Relaxed structures: P-3m1 La2O2Se(0001) on I4/mmm BaO2(110)

8 cells of La2O2Se(0001) on 6 of BaO2(110), with [1-100] along [001]; the film is strained by −1.3% and −3.5% in the plane and +2.1% along its normal. The learned potential PET-MAD placed the film on the substrate, for up to three pairs of terminations. DFT then relaxed up to 6 Å on each side of the interface, with the rest of the substrate held and the rest of the film rigid, and the same atoms of each slab alone.

The interface (42 Ba, 48 La, 132 O and 24 Se atoms), relaxed in r2SCAN+rVV10:
246
Lattice="-5.3543 4.2127 0 -9.9437 -12.6382 0 0 0 51.84" pbc="T T F"
O -12.035 -10.99 6.547
Ba -10.963 -8.429 6.54
O -13.055 -6.778 6.547
O -8.721 -6.778 6.547
Ba -11.983 -4.216 6.54
Ba -7.648 -4.216 6.54
O -9.741 -2.565 6.547
O -5.406 -2.565 6.547
Ba -8.668 -0.003 6.54
Ba -4.334 -0.004 6.54
O -6.426 1.648 6.547
Ba -5.354 4.209 6.54
O -8.866 -10.077 6.55
O -9.886 -5.864 6.55
O -5.551 -5.864 6.55
O -6.571 -1.651 6.55
O -2.237 -1.651 6.55
O -3.257 2.562 6.55
O -10.38 -8.884 9.152
O -11.547 -7.967 9.157
O -7.212 -7.967 9.157
Ba -13.641 -6.323 9.185
Ba -9.307 -6.323 9.185
O -11.399 -4.671 9.152
O -7.065 -4.671 9.152
O -8.232 -3.755 9.157
O -3.898 -3.755 9.157
Ba -10.327 -2.11 9.185
Ba -5.992 -2.11 9.185
O -8.085 -0.458 9.152
O -3.75 -0.458 9.152
O -4.918 0.458 9.157
O -0.583 0.458 9.157
Ba -7.012 2.102 9.185
Ba -2.678 2.102 9.185
O -4.77 3.755 9.152
O -8.872 -10.071 11.868
Ba -10.964 -8.425 11.868
Ba -6.629 -8.425 11.868
O -13.055 -6.78 11.868
O -8.721 -6.78 11.868
O -9.892 -5.859 11.868
O -5.557 -5.859 11.868
Ba -7.649 -4.213 11.868
Ba -3.315 -4.213 11.868
O -9.741 -2.567 11.868
O -5.406 -2.567 11.868
O -6.577 -1.646 11.868
O -2.243 -1.646 11.868
Ba -4.334 0 11.868
Ba 0 0 11.868
O -6.426 1.646 11.868
O -2.092 1.646 11.868
O -3.263 2.567 11.868
Ba -8.286 -10.532 14.549
O -10.378 -8.886 14.549
O -11.549 -7.965 14.549
O -7.215 -7.965 14.549
Ba -9.306 -6.319 14.549
Ba -4.972 -6.319 14.549
O -11.398 -4.673 14.549
O -7.064 -4.673 14.549
O -8.235 -3.752 14.549
O -3.9 -3.752 14.549
Ba -5.992 -2.106 14.549
Ba -1.657 -2.106 14.549
O -8.083 -0.461 14.549
O -3.749 -0.461 14.549
O -4.92 0.461 14.549
O -0.586 0.461 14.549
Ba -2.677 2.106 14.549
O -4.769 3.752 14.549
O -8.872 -10.071 17.229
Ba -10.964 -8.425 17.229
Ba -6.629 -8.425 17.229
O -13.055 -6.78 17.229
O -8.721 -6.78 17.229
O -9.892 -5.859 17.229
O -5.557 -5.859 17.229
Ba -7.649 -4.213 17.229
Ba -3.315 -4.213 17.229
O -9.741 -2.567 17.229
O -5.406 -2.567 17.229
O -6.577 -1.646 17.229
O -2.243 -1.646 17.229
Ba -4.334 0 17.229
Ba 0 0 17.229
O -6.426 1.646 17.229
O -2.092 1.646 17.229
O -3.263 2.567 17.229
Ba -8.294 -10.537 19.916
O -14.684 -8.869 19.937
O -10.354 -8.854 19.928
O -7.199 -7.956 19.867
O -11.516 -7.938 19.917
Ba -9.311 -6.324 19.884
Ba -4.969 -6.313 19.886
O -11.39 -4.658 19.878
O -7.075 -4.682 19.879
O -8.238 -3.768 19.867
O -3.918 -3.788 19.921
Ba -5.989 -2.098 19.918
O -8.107 -0.488 19.933
O -3.755 -0.488 19.939
Ba -6.997 2.106 19.945
Ba -2.674 2.092 19.943
O -10.491 -12.166 19.958
O -4.919 0.425 19.961
O -11.979 -10.99 22.479
Ba -6.62 -8.384 22.518
Ba -7.689 -4.232 22.52
O -5.5 -2.556 22.549
O -6.409 1.596 22.48
O -13.129 -10.066 22.576
Ba -10.941 -8.402 22.599
O -13.087 -6.688 22.553
O -8.777 -6.724 22.582
O -9.809 -2.524 22.581
O -2.222 -1.714 22.572
Ba -8.684 -0.027 22.606
Ba -15.222 -8.476 22.654
Ba -4.262 -0.058 22.657
O -8.746 -9.912 23
O -5.602 -5.909 23.028
O -9.856 -5.809 23.027
O -6.704 -1.806 22.989
O -7.591 -4.578 25.123
O -11.63 -4.207 25.121
O -10.301 -7.998 25.198
O -8.952 -0.771 25.205
O -14.251 -7.501 25.33
O -5.017 -1.27 25.344
O -2.817 1.651 25.513
O -6.636 2.31 25.522
La -5.783 -6.049 25.635
La -9.777 -5.619 25.634
La -8.444 -9.361 25.701
La -7.192 -2.254 25.712
La -12.404 -8.74 26.039
La -3.378 -2.77 26.056
La -1.036 0.301 26.165
La -4.9 0.902 26.17
Se -8.017 -6.948 27.846
Se -9.436 -3.241 27.848
Se -11.948 -6.38 27.923
Se -5.562 -3.769 27.93
Se -10.492 -10.044 28.043
Se -3.102 -0.59 28.149
Se -7.011 -0.109 28.05
Se -4.512 3.125 28.145
La -7.692 -4.642 30.041
La -11.601 -4.103 30.04
La -10.159 -7.781 30.072
La -14.077 -7.254 30.115
La -5.21 -1.494 30.117
La -9.131 -0.966 30.075
La -2.702 1.688 30.136
La -6.635 2.198 30.136
O -8.37 -9.212 30.748
O -12.29 -8.685 30.748
O -5.885 -6.052 30.748
O -9.805 -5.526 30.748
O -3.399 -2.893 30.748
O -7.319 -2.366 30.748
O -0.913 0.267 30.748
O -4.833 0.793 30.748
O -10.177 -7.791 32.543
O -14.097 -7.264 32.543
O -7.691 -4.631 32.543
O -11.612 -4.105 32.543
O -5.205 -1.472 32.543
O -9.126 -0.945 32.543
O -2.72 1.688 32.543
O -6.64 2.214 32.543
La -8.38 -9.203 33.196
La -12.3 -8.677 33.196
La -5.894 -6.044 33.196
La -9.815 -5.517 33.196
La -3.408 -2.884 33.196
La -7.329 -2.358 33.196
La -0.922 0.275 33.196
La -4.843 0.802 33.196
Se -10.516 -10.081 35.295
Se -8.03 -6.922 35.295
Se -11.95 -6.395 35.295
Se -5.544 -3.762 35.295
Se -9.464 -3.236 35.295
Se -3.058 -0.603 35.295
Se -6.978 -0.076 35.295
Se -4.492 3.084 35.295
La -10.166 -7.8 37.397
La -14.086 -7.274 37.397
La -7.68 -4.641 37.397
La -11.601 -4.114 37.397
La -5.195 -1.481 37.397
La -9.115 -0.955 37.397
La -2.709 1.678 37.397
La -6.629 2.205 37.397
O -8.37 -9.212 38.05
O -12.29 -8.685 38.05
O -5.885 -6.052 38.05
O -9.805 -5.526 38.05
O -3.399 -2.893 38.05
O -7.319 -2.366 38.05
O -0.913 0.267 38.05
O -4.833 0.793 38.05
O -10.177 -7.791 39.845
O -14.097 -7.264 39.845
O -7.691 -4.631 39.845
O -11.612 -4.105 39.845
O -5.205 -1.472 39.845
O -9.126 -0.945 39.845
O -2.72 1.688 39.845
O -6.64 2.214 39.845
La -8.38 -9.203 40.499
La -12.3 -8.677 40.499
La -5.894 -6.044 40.499
La -9.815 -5.517 40.499
La -3.408 -2.884 40.499
La -7.329 -2.358 40.499
La -0.922 0.275 40.499
La -4.843 0.802 40.499
Se -10.508 -10.081 42.604
Se -8.022 -6.922 42.604
Se -11.942 -6.395 42.604
Se -5.536 -3.762 42.604
Se -9.457 -3.236 42.604
Se -3.05 -0.602 42.604
Se -6.971 -0.076 42.604
Se -4.485 3.084 42.604
La -10.159 -7.809 44.717
La -14.079 -7.282 44.717
La -7.673 -4.649 44.717
La -11.593 -4.123 44.717
La -5.187 -1.49 44.717
La -9.107 -0.963 44.717
La -2.701 1.67 44.717
La -6.621 2.197 44.717
O -8.364 -9.217 45.299
O -12.284 -8.691 45.299
O -5.878 -6.058 45.299
O -9.798 -5.531 45.299
O -3.392 -2.898 45.299
O -7.312 -2.372 45.299
O -0.906 0.261 45.299
O -4.826 0.788 45.299

The strained slab of P-3m1 La2O2Se(0001) alone (48 La, 48 O and 24 Se atoms), relaxed in r2SCAN+rVV10:
120
Lattice="-5.3543 4.2127 0 -9.9437 -12.6382 0 0 0 33.6" pbc="T T F"
O -10.176 -7.793 6.813
O -14.096 -7.265 6.813
O -7.689 -4.632 6.813
O -11.609 -4.106 6.813
O -5.203 -1.473 6.813
O -9.124 -0.947 6.813
O -2.717 1.687 6.813
O -6.638 2.213 6.813
La -8.385 -9.2 7.409
La -12.305 -8.673 7.409
La -5.899 -6.04 7.409
La -9.819 -5.513 7.409
La -3.413 -2.88 7.409
La -7.333 -2.354 7.409
La -0.927 0.279 7.409
La -4.847 0.806 7.409
Se -10.514 -10.083 9.499
Se -8.028 -6.923 9.499
Se -11.948 -6.397 9.499
Se -5.542 -3.764 9.499
Se -9.462 -3.237 9.499
Se -3.056 -0.604 9.499
Se -6.976 -0.078 9.499
Se -4.49 3.082 9.499
La -10.157 -7.806 11.592
La -14.077 -7.279 11.592
La -7.671 -4.646 11.592
La -11.591 -4.12 11.592
La -5.185 -1.487 11.592
La -9.105 -0.96 11.592
La -2.699 1.673 11.592
La -6.619 2.199 11.592
O -8.358 -9.221 12.25
O -12.278 -8.694 12.25
O -5.872 -6.061 12.25
O -9.792 -5.535 12.25
O -3.386 -2.902 12.25
O -7.306 -2.375 12.25
O -0.9 0.258 12.25
O -4.82 0.785 12.25
O -10.165 -7.8 14.045
O -14.085 -7.273 14.045
O -7.679 -4.64 14.045
O -11.599 -4.114 14.045
O -5.193 -1.481 14.045
O -9.113 -0.954 14.045
O -2.707 1.679 14.045
O -6.627 2.205 14.045
La -8.368 -9.212 14.699
La -12.288 -8.686 14.699
La -5.882 -6.053 14.699
La -9.802 -5.526 14.699
La -3.396 -2.893 14.699
La -7.316 -2.366 14.699
La -0.91 0.267 14.699
La -4.83 0.793 14.699
Se -10.503 -10.09 16.798
Se -8.018 -6.931 16.798
Se -11.938 -6.404 16.798
Se -5.531 -3.771 16.798
Se -9.452 -3.245 16.798
Se -3.046 -0.612 16.798
Se -6.966 -0.085 16.798
Se -4.48 3.075 16.798
La -10.154 -7.809 18.899
La -14.074 -7.283 18.899
La -7.668 -4.65 18.899
La -11.588 -4.123 18.899
La -5.182 -1.49 18.899
La -9.102 -0.963 18.899
La -2.696 1.669 18.899
La -6.616 2.196 18.899
O -8.358 -9.221 19.552
O -12.278 -8.694 19.552
O -5.872 -6.061 19.552
O -9.792 -5.535 19.552
O -3.386 -2.902 19.552
O -7.306 -2.375 19.552
O -0.9 0.258 19.552
O -4.82 0.785 19.552
O -10.165 -7.8 21.347
O -14.085 -7.273 21.347
O -7.679 -4.64 21.347
O -11.599 -4.114 21.347
O -5.193 -1.481 21.347
O -9.113 -0.954 21.347
O -2.707 1.679 21.347
O -6.627 2.205 21.347
La -8.368 -9.212 22.001
La -12.288 -8.686 22.001
La -5.882 -6.053 22.001
La -9.802 -5.526 22.001
La -3.396 -2.893 22.001
La -7.316 -2.366 22.001
La -0.91 0.267 22.001
La -4.83 0.793 22.001
Se -10.496 -10.09 24.107
Se -8.01 -6.931 24.107
Se -11.93 -6.404 24.107
Se -5.524 -3.771 24.107
Se -9.444 -3.244 24.107
Se -3.038 -0.611 24.107
Se -6.958 -0.085 24.107
Se -4.472 3.075 24.107
La -10.146 -7.818 26.219
La -14.066 -7.291 26.219
La -7.66 -4.658 26.219
La -11.58 -4.131 26.219
La -5.174 -1.499 26.219
La -9.094 -0.972 26.219
La -2.688 1.661 26.219
La -6.608 2.188 26.219
O -8.351 -9.226 26.801
O -12.271 -8.7 26.801
O -5.865 -6.067 26.801
O -9.785 -5.54 26.801
O -3.379 -2.907 26.801
O -7.299 -2.381 26.801
O -0.893 0.252 26.801
O -4.814 0.779 26.801
